Relaxed structures: P-3m1 Cs2PtC2(11-20) on Fm-3m NaF(100)

2 cells of Cs2PtC2(11-20) on 10 of NaF(100), with [0001] along [01-2]; the film is strained by +4.1% and −2.2% in the plane and −2.4% along its normal. The learned potential PET-MAD placed the film on the substrate, for up to three pairs of terminations. DFT then relaxed up to 6 Å on each side of the interface, with the rest of the substrate held and the rest of the film rigid, and the same atoms of each slab alone.

The interface (32 C, 32 Cs, 80 F, 80 Na and 16 Pt atoms), relaxed in r2SCAN+rVV10:
240
Lattice="3.2144 9.6432 0 -9.6432 3.2144 0 0 0 51.84" pbc="T T F"
F -9.641 3.213 6.614
F -6.427 3.213 6.614
F -3.212 3.213 6.614
F 0.002 3.213 6.614
F -6.427 6.427 6.614
F -3.212 6.427 6.614
F 0.002 6.427 6.614
F -6.427 9.641 6.614
F -3.212 9.641 6.614
F 0.002 9.641 6.614
Na -1.607 1.605 6.65
Na -8.035 4.819 6.65
Na -4.821 4.819 6.65
Na -1.607 4.819 6.65
Na -8.035 8.033 6.65
Na -4.821 8.033 6.65
Na -1.607 8.033 6.65
Na 1.608 8.033 6.65
Na -4.821 11.248 6.65
Na -1.607 11.248 6.65
F -4.814 1.611 8.931
F -1.6 1.611 8.931
Na -9.637 3.217 8.925
Na -6.423 3.217 8.925
Na -3.209 3.217 8.925
Na 0.006 3.217 8.925
F -8.028 4.825 8.931
F -4.814 4.825 8.931
F -1.6 4.825 8.931
Na -6.423 6.432 8.925
Na -3.209 6.432 8.925
Na 0.006 6.432 8.925
F -8.028 8.04 8.931
F -4.814 8.04 8.931
F -1.6 8.04 8.931
F 1.615 8.04 8.931
Na -6.423 9.646 8.925
Na -3.209 9.646 8.925
Na 0.006 9.646 8.925
F -4.814 11.254 8.931
F 0 0 11.219
Na -4.822 1.607 11.219
Na -1.607 1.607 11.219
F -6.429 3.214 11.219
F -3.214 3.214 11.219
F 0 3.214 11.219
Na -8.036 4.822 11.219
Na -4.822 4.822 11.219
Na -1.607 4.822 11.219
Na 1.607 4.822 11.219
F -6.429 6.429 11.219
F -3.214 6.429 11.219
F 0 6.429 11.219
Na -4.822 8.036 11.219
Na -1.607 8.036 11.219
Na 1.607 8.036 11.219
F -6.429 9.643 11.219
F -3.214 9.643 11.219
F 0 9.643 11.219
Na -4.822 11.25 11.219
Na 0 0 13.492
F -4.822 1.607 13.492
F -1.607 1.607 13.492
Na -6.429 3.214 13.492
Na -3.214 3.214 13.492
Na 0 3.214 13.492
F -8.036 4.822 13.492
F -4.822 4.822 13.492
F -1.607 4.822 13.492
F 1.607 4.822 13.492
Na -6.429 6.429 13.492
Na -3.214 6.429 13.492
Na 0 6.429 13.492
F -4.822 8.036 13.492
F -1.607 8.036 13.492
F 1.607 8.036 13.492
Na -6.429 9.643 13.492
Na -3.214 9.643 13.492
Na 0 9.643 13.492
F -4.822 11.25 13.492
F 0 0 15.765
Na -4.822 1.607 15.765
Na -1.607 1.607 15.765
F -6.429 3.214 15.765
F -3.214 3.214 15.765
F 0 3.214 15.765
Na -8.036 4.822 15.765
Na -4.822 4.822 15.765
Na -1.607 4.822 15.765
Na 1.607 4.822 15.765
F -6.429 6.429 15.765
F -3.214 6.429 15.765
F 0 6.429 15.765
Na -4.822 8.036 15.765
Na -1.607 8.036 15.765
Na 1.607 8.036 15.765
F -6.429 9.643 15.765
F -3.214 9.643 15.765
F 0 9.643 15.765
Na -4.822 11.25 15.765
Na 0.001 0.002 18.038
F -4.819 8.038 18.047
Na -3.214 9.643 18.042
F -4.821 11.25 18.035
F -4.818 1.605 18.067
F -1.612 1.614 18.054
Na -6.424 3.22 18.064
Na -3.222 3.219 18.058
Na 0.009 3.218 18.059
F -8.04 4.821 18.05
F -4.817 4.821 18.071
F -1.607 4.821 18.062
F 1.603 4.824 18.072
Na -6.429 6.428 18.061
Na -3.222 6.426 18.057
Na 0.006 6.424 18.056
F -1.603 8.031 18.056
F 1.602 8.039 18.062
Na -6.434 9.639 18.062
Na 0 9.644 18.052
F -0.023 0.015 20.301
Na -1.591 1.603 20.32
Na -7.992 4.827 20.35
Na -1.609 4.822 20.334
F -6.431 6.428 20.322
Na -4.865 8.03 20.335
Na -1.625 8.046 20.324
F -3.194 9.629 20.316
Na -4.818 11.251 20.294
Na -4.855 1.624 20.37
F -6.413 3.208 20.354
F -3.199 3.202 20.362
F -0.027 3.233 20.358
Na -4.866 4.835 20.418
F -3.186 6.412 20.351
F -0.017 6.441 20.359
Na -7.991 8.023 20.416
Na 1.636 8.019 20.357
F 0.002 9.644 20.353
F -6.446 9.654 20.353
F -4.798 7.999 22.527
Na 0.007 9.642 22.549
F -4.825 11.257 22.466
Na -6.332 12.822 22.517
Na -3.213 3.164 22.558
Na 0.029 3.197 22.592
F -8.079 4.853 22.562
Na -3.246 6.465 22.581
Na -0.008 6.481 22.551
Na -3.329 9.673 22.56
F -4.723 4.775 22.734
F 1.515 4.876 22.741
F -1.597 1.584 22.761
F -1.612 8.064 22.767
F 1.583 8.089 22.764
F -1.576 11.189 22.773
F -1.609 4.827 22.852
Na -6.345 9.628 22.906
Na -6.508 3.227 22.957
Na -6.421 6.426 23.112
Cs -0.925 0.35 25.578
Cs -3.603 4.612 25.615
Cs 0.591 5.242 25.64
Cs -2.023 9.485 25.578
Pt -7.029 4.074 25.845
C -6.504 5.917 25.801
C -6.155 7.126 25.781
Pt -5.592 8.958 25.801
C -4.94 10.755 25.807
C -4.431 11.905 25.827
Pt -2.193 2.542 28.279
C -1.635 4.372 28.334
C -1.323 5.593 28.348
Pt -0.732 7.412 28.308
C -0.072 9.208 28.267
C 0.395 10.379 28.255
Cs -5.866 2.231 28.525
Cs -8.259 5.986 28.482
Cs -4.355 7.095 28.469
Cs -6.7 10.84 28.504
Cs -1.132 0.633 31.182
Pt -7.097 4.15 31.184
Cs -3.423 4.399 31.181
Cs 0.475 5.454 31.182
C -6.398 5.94 31.179
C -6.187 7.177 31.186
Pt -5.49 8.972 31.184
Cs -1.816 9.221 31.181
C -4.791 10.762 31.179
C -4.58 11.999 31.186
Cs -5.954 2.24 33.935
Pt -2.276 2.543 33.937
C -1.577 4.333 33.932
C -1.365 5.57 33.938
Cs -8.245 6.007 33.934
Cs -4.346 7.062 33.935
Pt -0.668 7.365 33.937
C 0.03 9.154 33.932
C 0.242 10.392 33.938
Cs -6.638 10.828 33.934
Cs -1.132 0.633 36.688
Pt -7.097 4.15 36.689
Cs -3.423 4.399 36.687
Cs 0.475 5.454 36.688
C -6.398 5.94 36.684
C -6.187 7.177 36.691
Pt -5.49 8.972 36.689
Cs -1.816 9.221 36.687
C -4.791 10.762 36.684
C -4.58 11.999 36.691
Cs -5.954 2.24 39.441
Pt -2.276 2.543 39.442
C -1.577 4.333 39.437
C -1.365 5.57 39.444
Cs -8.245 6.007 39.44
Cs -4.346 7.062 39.441
Pt -0.668 7.365 39.442
C 0.03 9.154 39.437
C 0.242 10.392 39.444
Cs -6.638 10.828 39.44
Cs -1.013 0.628 42.041
Cs -3.526 4.42 42.038
Cs 0.594 5.45 42.041
Cs -1.919 9.241 42.038
Pt -7.08 4.198 42.529
C -6.482 6.014 42.491
C -6.056 7.199 42.494
Pt -5.472 9.02 42.529
C -4.875 10.836 42.491
C -4.449 12.021 42.494
Pt -2.285 2.529 44.603
C -1.695 4.347 44.595
C -1.265 5.528 44.595
Pt -0.678 7.35 44.603
C -0.088 9.168 44.595
C 0.343 10.35 44.595
Cs -8.503 6.526 45.174
Cs -4.121 6.521 45.173
Cs -6.896 11.348 45.174
Cs -2.514 11.343 45.173

The strained slab of P-3m1 Cs2PtC2(11-20) alone (32 C, 32 Cs and 16 Pt atoms), relaxed in r2SCAN+rVV10:
80
Lattice="3.2144 9.6432 0 -9.6432 3.2144 0 0 0 33.6" pbc="T T F"
Cs -0.733 0.319 7.023
Cs -3.759 4.759 7.038
Cs 0.69 5.213 7.195
Cs -2.023 9.514 7.179
C -6.143 7.171 7.409
Pt -5.499 8.974 7.407
C -4.831 10.768 7.423
Pt -7.06 4.136 7.52
C -6.571 5.989 7.464
C -4.36 11.934 7.478
Pt -2.247 2.548 9.636
C -1.716 4.386 9.722
C 0.424 10.356 9.702
C 0.012 9.17 9.835
C -1.326 5.58 9.852
Pt -0.661 7.377 9.902
Cs -5.819 2.276 10.116
Cs -8.339 5.994 10.099
Cs -4.345 7.08 10.055
Cs -6.631 10.859 10.056
Cs -1.129 0.633 12.742
Pt -7.094 4.151 12.744
Cs -3.42 4.4 12.742
Cs 0.479 5.455 12.742
C -6.395 5.941 12.739
C -6.184 7.178 12.746
Pt -5.486 8.972 12.744
Cs -1.813 9.222 12.742
C -4.788 10.762 12.739
C -4.576 11.999 12.746
Cs -5.95 2.241 15.495
Pt -2.272 2.544 15.497
C -1.573 4.333 15.492
C -1.362 5.571 15.499
Cs -8.241 6.007 15.495
Cs -4.343 7.062 15.495
Pt -0.665 7.365 15.497
C 0.034 9.155 15.492
C 0.245 10.392 15.499
Cs -6.634 10.829 15.495
Cs -1.129 0.633 18.248
Pt -7.094 4.151 18.25
Cs -3.42 4.4 18.248
Cs 0.479 5.455 18.248
C -6.395 5.941 18.245
Pt -5.486 8.972 18.25
Cs -1.813 9.222 18.248
C -4.788 10.762 18.245
C -6.184 7.178 18.252
C -4.576 11.999 18.252
Cs -5.95 2.241 21.001
Pt -2.272 2.544 21.003
C -1.573 4.333 20.998
C -1.362 5.571 21.005
Cs -8.241 6.007 21
Cs -4.343 7.062 21.001
Pt -0.665 7.365 21.003
C 0.034 9.155 20.998
C 0.245 10.392 21.005
Cs -6.634 10.829 21
Cs -1.01 0.629 23.601
Cs -3.523 4.42 23.598
Cs 0.598 5.45 23.601
Cs -1.915 9.242 23.598
Pt -7.076 4.199 24.089
C -6.479 6.015 24.052
C -6.052 7.2 24.055
Pt -5.469 9.02 24.089
C -4.872 10.836 24.052
C -4.445 12.021 24.055
Pt -2.282 2.529 26.164
C -1.692 4.347 26.156
C -1.261 5.529 26.156
Pt -0.675 7.351 26.164
C -0.085 9.169 26.156
C 0.346 10.35 26.156
Cs -8.5 6.527 26.734
Cs -4.117 6.522 26.733
Cs -6.892 11.348 26.734
Cs -2.51 11.343 26.733
